Relaxed structures: P21/m ZrTe3(001) on P6/mmm AlB2(0001)

4 cells of ZrTe3(001) on 12 of AlB2(0001), with [100] along [11-20]; the film is strained by +1.0% and −2.3% in the plane and +0.9% along its normal. The learned potential PET-MAD placed the film on the substrate, for up to three pairs of terminations. DFT then relaxed up to 6 Å on each side of the interface, with the rest of the substrate held and the rest of the film rigid, and the same atoms of each slab alone.

The interface (48 Al, 96 B, 48 Te and 16 Zr atoms), relaxed in r2SCAN+rVV10:
208
Lattice="-5.9766 0 0 0 -15.5278 0 0 0 44.8" pbc="T T F"
B -4.469 -14.654 6.898
B -1.481 -14.654 6.898
B -5.964 -13.791 6.897
B -2.975 -13.791 6.897
B -5.963 -12.066 6.898
B -2.975 -12.066 6.898
B -4.47 -11.203 6.897
B -1.481 -11.203 6.897
B -4.469 -9.478 6.898
B -1.481 -9.478 6.898
B -5.964 -8.615 6.897
B -2.975 -8.615 6.897
B -5.963 -6.89 6.898
B -2.975 -6.89 6.898
B -4.47 -6.027 6.897
B -1.481 -6.027 6.897
B -4.469 -4.302 6.898
B -1.481 -4.302 6.898
B -5.964 -3.439 6.897
B -2.975 -3.439 6.897
B -5.963 -1.714 6.898
B -2.975 -1.714 6.898
B -4.47 -0.851 6.897
B -1.481 -0.851 6.897
Al -5.965 -15.518 8.403
Al -2.977 -15.518 8.403
Al -4.471 -12.93 8.403
Al -1.482 -12.93 8.403
Al -5.965 -10.342 8.403
Al -2.977 -10.342 8.403
Al -4.471 -7.754 8.403
Al -1.482 -7.754 8.403
Al -5.965 -5.166 8.403
Al -2.977 -5.166 8.403
Al -4.471 -2.578 8.403
Al -1.482 -2.578 8.403
B -4.474 -14.665 10.146
B -1.485 -14.665 10.146
B -5.968 -13.802 10.147
B -2.98 -13.802 10.147
B -5.968 -12.077 10.146
B -2.98 -12.077 10.146
B -4.474 -11.214 10.147
B -1.486 -11.214 10.147
B -4.474 -9.489 10.146
B -1.485 -9.489 10.146
B -5.968 -8.626 10.147
B -2.98 -8.626 10.147
B -5.968 -6.901 10.146
B -2.98 -6.901 10.146
B -4.474 -6.038 10.147
B -1.486 -6.038 10.147
B -4.474 -4.313 10.146
B -1.485 -4.313 10.146
B -5.968 -3.45 10.147
B -2.98 -3.45 10.147
B -5.968 -1.725 10.146
B -2.98 -1.725 10.146
B -4.474 -0.862 10.147
B -1.486 -0.862 10.147
Al -4.482 -12.94 11.746
Al -1.494 -12.94 11.746
Al -2.988 -10.352 11.746
Al 0 -10.352 11.746
Al -4.482 -7.764 11.746
Al -1.494 -7.764 11.746
Al -2.988 -5.176 11.746
Al 0 -5.176 11.746
Al -4.482 -2.588 11.746
Al -1.494 -2.588 11.746
Al -2.988 0 11.746
Al 0 0 11.746
B -4.482 -14.665 13.379
B -1.494 -14.665 13.379
B -2.988 -13.803 13.379
B 0 -13.803 13.379
B -2.988 -12.077 13.379
B 0 -12.077 13.379
B -4.482 -11.215 13.379
B -1.494 -11.215 13.379
B -4.482 -9.489 13.379
B -1.494 -9.489 13.379
B -2.988 -8.627 13.379
B 0 -8.627 13.379
B -2.988 -6.901 13.379
B 0 -6.901 13.379
B -4.482 -6.039 13.379
B -1.494 -6.039 13.379
B -4.482 -4.313 13.379
B -1.494 -4.313 13.379
B -2.988 -3.451 13.379
B 0 -3.451 13.379
B -2.988 -1.725 13.379
B 0 -1.725 13.379
B -4.482 -0.863 13.379
B -1.494 -0.863 13.379
Al -4.481 -12.94 15.015
Al -1.491 -12.94 15.012
Al -2.993 -10.346 15.039
Al -0.004 -10.344 15.042
Al -4.482 -7.772 15.041
Al -1.494 -7.77 15.039
Al -2.994 -5.176 15.009
Al -0.004 -5.176 15.011
Al -4.482 -2.58 15.041
Al -1.494 -2.581 15.039
Al -2.993 -0.005 15.039
Al -0.004 -0.007 15.042
B -4.483 -14.663 16.592
B -1.495 -14.663 16.587
B -2.99 -13.797 16.61
B 0 -13.799 16.611
B -2.99 -12.081 16.612
B 0 -12.081 16.613
B -4.483 -11.217 16.592
B -1.494 -11.217 16.587
B -2.993 -6.897 16.59
B -0.004 -6.898 16.592
B -4.487 -6.033 16.599
B -1.498 -6.032 16.601
B -4.487 -4.318 16.601
B -1.498 -4.319 16.603
B -2.993 -3.454 16.59
B -0.004 -3.455 16.593
B -4.483 -9.49 16.723
B -1.495 -9.49 16.72
B -2.991 -8.624 16.716
B -0.003 -8.625 16.718
B -2.992 -1.727 16.715
B -0.004 -1.727 16.717
B -4.484 -0.862 16.724
B -1.496 -0.862 16.722
Al -3.004 -15.33 18.336
Al -3.001 -10.543 18.333
Al -4.469 -7.583 18.35
Al -1.484 -7.556 18.331
Al -4.469 -2.762 18.348
Al -1.486 -2.789 18.329
Al -0.017 -15.356 18.353
Al -1.48 -12.941 18.399
Al -0.018 -10.519 18.351
Al -5.946 -5.174 18.438
Al -3.007 -5.174 18.413
Al -4.512 -12.939 18.45
Te -3.669 -9.051 21.019
Te -0.678 -9.042 21.02
Te -3.665 -1.268 21.019
Te -0.674 -1.276 21.017
Te -3.721 -12.924 21.211
Te -0.726 -12.924 21.244
Te -0.621 -5.16 21.214
Te -3.615 -5.161 21.256
Zr -5.178 -14.88 22.783
Zr -5.18 -10.968 22.783
Zr -5.144 -7.117 22.783
Zr -5.142 -3.202 22.783
Te -2.186 -14.881 23.922
Te -2.187 -10.966 23.922
Te -2.15 -7.119 23.924
Te -2.149 -3.199 23.923
Te -5.171 -12.924 24.998
Te -5.161 -9.043 25.001
Te -5.151 -5.16 24.996
Te -5.16 -1.277 25
Zr -2.169 -12.923 26.131
Zr -2.169 -9.042 26.131
Zr -2.169 -5.16 26.131
Zr -2.169 -1.278 26.131
Te -3.592 -14.86 27.825
Te -3.592 -10.978 27.825
Te -3.592 -7.096 27.825
Te -3.592 -3.214 27.825
Te -0.784 -14.868 27.887
Te -0.784 -10.986 27.887
Te -0.784 -7.104 27.887
Te -0.784 -3.222 27.887
Te -5.152 -12.903 31.238
Te -5.152 -9.021 31.238
Te -5.152 -5.139 31.238
Te -5.152 -1.257 31.238
Te -2.354 -12.931 31.309
Te -2.354 -9.049 31.309
Te -2.354 -5.167 31.309
Te -2.354 -1.285 31.309
Zr -3.776 -14.863 33.004
Zr -3.776 -10.981 33.004
Zr -3.776 -7.099 33.004
Zr -3.776 -3.217 33.004
Te -0.777 -14.86 34.126
Te -0.777 -10.978 34.126
Te -0.777 -7.096 34.126
Te -0.777 -3.214 34.126
Te -3.77 -12.922 35.214
Te -3.77 -9.04 35.214
Te -3.77 -5.158 35.214
Te -3.77 -1.276 35.214
Zr -0.774 -12.92 36.343
Zr -0.774 -9.038 36.343
Zr -0.774 -5.156 36.343
Zr -0.774 -1.274 36.343
Te -2.184 -14.856 38.046
Te -2.184 -10.974 38.046
Te -2.184 -7.092 38.046
Te -2.184 -3.21 38.046
Te -5.355 -14.864 38.072
Te -5.355 -10.982 38.072
Te -5.355 -7.1 38.072
Te -5.355 -3.218 38.072

The strained slab of P21/m ZrTe3(001) alone (48 Te and 16 Zr atoms), relaxed in r2SCAN+rVV10:
64
Lattice="-5.9766 0 0 0 -15.5278 0 0 0 30.24" pbc="T T F"
Te -3.767 -12.912 6.615
Te -0.564 -12.91 6.608
Te -3.767 -9.03 6.616
Te -0.564 -9.029 6.609
Te -3.766 -5.148 6.619
Te -0.561 -5.145 6.606
Te -3.768 -1.266 6.613
Te -0.564 -1.264 6.609
Zr -5.157 -14.853 8.355
Zr -5.157 -10.971 8.355
Zr -5.157 -7.089 8.355
Zr -5.157 -3.206 8.355
Te -2.166 -14.859 9.468
Te -2.166 -10.977 9.468
Te -2.166 -7.095 9.467
Te -2.166 -3.213 9.467
Te -5.16 -12.912 10.571
Te -5.16 -9.03 10.571
Te -5.16 -5.147 10.571
Te -5.16 -1.265 10.572
Zr -2.168 -12.918 11.683
Zr -2.168 -9.036 11.683
Zr -2.168 -5.154 11.683
Zr -2.168 -1.272 11.683
Te -3.591 -14.855 13.377
Te -0.784 -14.862 13.439
Te -3.591 -10.973 13.377
Te -0.784 -10.98 13.439
Te -3.591 -7.091 13.377
Te -0.784 -7.098 13.439
Te -3.591 -3.209 13.377
Te -0.784 -3.216 13.439
Te -5.151 -12.897 16.791
Te -5.151 -9.015 16.791
Te -5.151 -5.133 16.791
Te -5.151 -1.251 16.791
Te -2.353 -12.926 16.861
Te -2.353 -9.044 16.861
Te -2.353 -5.162 16.861
Te -2.353 -1.28 16.861
Zr -3.775 -14.858 18.556
Zr -3.775 -10.976 18.556
Zr -3.775 -7.094 18.556
Zr -3.775 -3.212 18.556
Te -0.776 -14.855 19.678
Te -0.776 -10.973 19.678
Te -0.776 -7.091 19.678
Te -0.776 -3.209 19.678
Te -3.769 -12.916 20.766
Te -3.769 -9.034 20.766
Te -3.769 -5.152 20.766
Te -3.769 -1.271 20.766
Zr -0.773 -12.915 21.895
Zr -0.773 -9.033 21.895
Zr -0.773 -5.151 21.895
Zr -0.773 -1.269 21.895
Te -5.354 -14.859 23.624
Te -2.183 -14.85 23.598
Te -5.354 -10.977 23.624
Te -2.183 -10.969 23.598
Te -5.354 -7.095 23.624
Te -2.183 -7.087 23.598
Te -5.354 -3.213 23.624
Te -2.183 -3.205 23.598

The interface (48 Al, 96 B, 48 Te and 16 Zr atoms), relaxed in r2SCAN+rVV10:
208
Lattice="-5.9766 0 0 0 -15.5278 0 0 0 44.8" pbc="T T F"
Al -5.972 -15.519 6.521
Al -2.984 -15.519 6.521
Al -4.478 -12.931 6.521
Al -1.49 -12.931 6.521
Al -5.972 -10.343 6.521
Al -2.984 -10.343 6.521
Al -4.478 -7.755 6.521
Al -1.49 -7.755 6.521
Al -5.972 -5.167 6.521
Al -2.984 -5.167 6.521
Al -4.478 -2.579 6.521
Al -1.49 -2.579 6.521
B -4.476 -14.662 8.302
B -1.488 -14.662 8.302
B -5.972 -13.799 8.303
B -2.983 -13.799 8.303
B -5.97 -12.074 8.302
B -2.982 -12.074 8.302
B -4.478 -11.211 8.303
B -1.489 -11.211 8.303
B -4.476 -9.486 8.302
B -1.488 -9.486 8.302
B -5.972 -8.623 8.303
B -2.983 -8.623 8.303
B -5.97 -6.898 8.302
B -2.982 -6.898 8.302
B -4.478 -6.035 8.303
B -1.489 -6.035 8.303
B -4.476 -4.31 8.302
B -1.488 -4.31 8.302
B -5.972 -3.447 8.303
B -2.983 -3.447 8.303
B -5.97 -1.722 8.302
B -2.982 -1.722 8.302
B -4.478 -0.859 8.303
B -1.489 -0.859 8.303
Al -2.99 -15.524 9.891
Al -0.001 -15.524 9.891
Al -4.484 -12.936 9.891
Al -1.496 -12.936 9.891
Al -2.99 -10.348 9.891
Al -0.001 -10.348 9.891
Al -4.484 -7.76 9.891
Al -1.496 -7.76 9.891
Al -2.99 -5.172 9.891
Al -0.001 -5.172 9.891
Al -4.484 -2.584 9.891
Al -1.496 -2.584 9.891
B -4.482 -14.665 11.517
B -1.494 -14.665 11.517
B -2.988 -13.803 11.517
B 0 -13.803 11.517
B -2.988 -12.077 11.517
B 0 -12.077 11.517
B -4.482 -11.215 11.517
B -1.494 -11.215 11.517
B -4.482 -9.489 11.517
B -1.494 -9.489 11.517
B -2.988 -8.627 11.517
B 0 -8.627 11.517
B -2.988 -6.901 11.517
B 0 -6.901 11.517
B -4.482 -6.039 11.517
B -1.494 -6.039 11.517
B -4.482 -4.313 11.517
B -1.494 -4.313 11.517
B -2.988 -3.451 11.517
B 0 -3.451 11.517
B -2.988 -1.725 11.517
B 0 -1.725 11.517
B -4.482 -0.863 11.517
B -1.494 -0.863 11.517
Al -4.482 -12.94 13.149
Al -1.494 -12.94 13.149
Al -2.988 -10.352 13.149
Al 0 -10.352 13.149
Al -4.482 -7.764 13.149
Al -1.494 -7.764 13.149
Al -2.988 -5.176 13.149
Al 0 -5.176 13.149
Al -4.482 -2.588 13.149
Al -1.494 -2.588 13.149
Al -2.988 0 13.149
Al 0 0 13.149
B -4.484 -14.663 14.738
B -1.496 -14.663 14.738
B -2.99 -13.801 14.747
B -0.001 -13.801 14.747
B -2.99 -12.074 14.749
B -0.001 -12.074 14.749
B -4.484 -11.212 14.74
B -1.496 -11.211 14.74
B -4.484 -9.487 14.741
B -1.496 -9.487 14.74
B -2.99 -8.624 14.74
B -0.002 -8.624 14.741
B -2.99 -6.899 14.741
B -0.002 -6.899 14.742
B -4.484 -6.036 14.742
B -1.496 -6.035 14.741
B -4.484 -4.311 14.742
B -1.496 -4.311 14.742
B -2.99 -3.448 14.746
B -0.001 -3.448 14.746
B -2.99 -1.722 14.744
B -0.002 -1.722 14.744
B -4.484 -0.859 14.738
B -1.496 -0.859 14.738
Al -2.998 -15.515 16.493
Al -0.007 -15.515 16.494
Al -4.492 -12.922 16.51
Al -1.503 -12.923 16.508
Al -2.999 -10.338 16.501
Al -0.008 -10.338 16.502
Al -4.491 -7.747 16.502
Al -1.503 -7.748 16.501
Al -2.998 -5.162 16.507
Al -0.007 -5.162 16.507
Al -4.491 -2.581 16.507
Al -1.502 -2.581 16.505
B -1.503 -0.848 17.95
B -4.492 -14.653 17.96
B -1.503 -14.654 17.957
B -2.997 -13.795 17.973
B -0.01 -13.794 17.971
B -2.998 -12.056 17.974
B -0.01 -12.055 17.975
B -4.492 -11.198 17.972
B -1.504 -11.198 17.969
B -4.492 -9.472 17.958
B -1.504 -9.472 17.953
B -2.997 -8.613 17.97
B -0.009 -8.613 17.971
B -2.997 -6.884 17.97
B -0.009 -6.884 17.97
B -4.492 -6.027 17.967
B -1.503 -6.027 17.961
B -4.491 -4.298 17.978
B -1.503 -4.299 17.97
B -2.997 -3.442 17.975
B -0.009 -3.441 17.976
B -2.996 -1.708 17.968
B -0.008 -1.707 17.971
B -4.491 -0.848 17.954
Te -2.902 -13.274 21.338
Te -0.136 -13.276 21.344
Te -2.909 -9.394 21.349
Te -2.906 -5.52 21.343
Te -0.143 -5.521 21.345
Te -2.912 -1.642 21.339
Te -0.146 -1.639 21.344
Te -0.139 -9.395 21.35
Zr -1.527 -15.222 23.067
Zr -1.524 -11.333 23.074
Zr -1.526 -7.457 23.074
Zr -1.528 -3.579 23.072
Te -4.512 -15.221 24.175
Te -4.511 -11.338 24.178
Te -4.512 -7.456 24.181
Te -4.513 -3.575 24.178
Te -1.528 -13.28 25.3
Te -1.529 -9.397 25.307
Te -1.529 -5.514 25.306
Te -1.53 -1.633 25.301
Zr -4.514 -13.28 26.407
Zr -4.514 -9.398 26.407
Zr -4.514 -5.516 26.407
Zr -4.514 -1.634 26.407
Te -5.936 -15.216 28.1
Te -5.936 -11.334 28.1
Te -5.936 -7.452 28.1
Te -5.936 -3.571 28.1
Te -3.129 -15.224 28.163
Te -3.129 -11.342 28.163
Te -3.129 -7.46 28.163
Te -3.129 -3.578 28.163
Te -1.52 -13.259 31.514
Te -1.52 -9.377 31.514
Te -1.52 -5.495 31.514
Te -1.52 -1.613 31.514
Te -4.699 -13.287 31.585
Te -4.699 -9.405 31.585
Te -4.699 -5.523 31.585
Te -4.699 -1.642 31.585
Zr -0.144 -15.219 33.279
Zr -0.144 -11.337 33.279
Zr -0.144 -7.455 33.279
Zr -0.144 -3.573 33.279
Te -3.121 -15.216 34.402
Te -3.121 -11.334 34.402
Te -3.121 -7.452 34.402
Te -3.121 -3.57 34.402
Te -0.138 -13.278 35.489
Te -0.138 -9.396 35.489
Te -0.138 -5.514 35.489
Te -0.138 -1.632 35.489
Zr -3.118 -13.276 36.619
Zr -3.118 -9.394 36.619
Zr -3.118 -5.512 36.619
Zr -3.118 -1.63 36.619
Te -4.529 -15.212 38.321
Te -1.723 -15.22 38.347
Te -4.529 -11.33 38.321
Te -1.723 -11.338 38.347
Te -1.723 -7.456 38.347
Te -4.529 -7.448 38.321
Te -4.529 -3.566 38.321
Te -1.723 -3.574 38.347
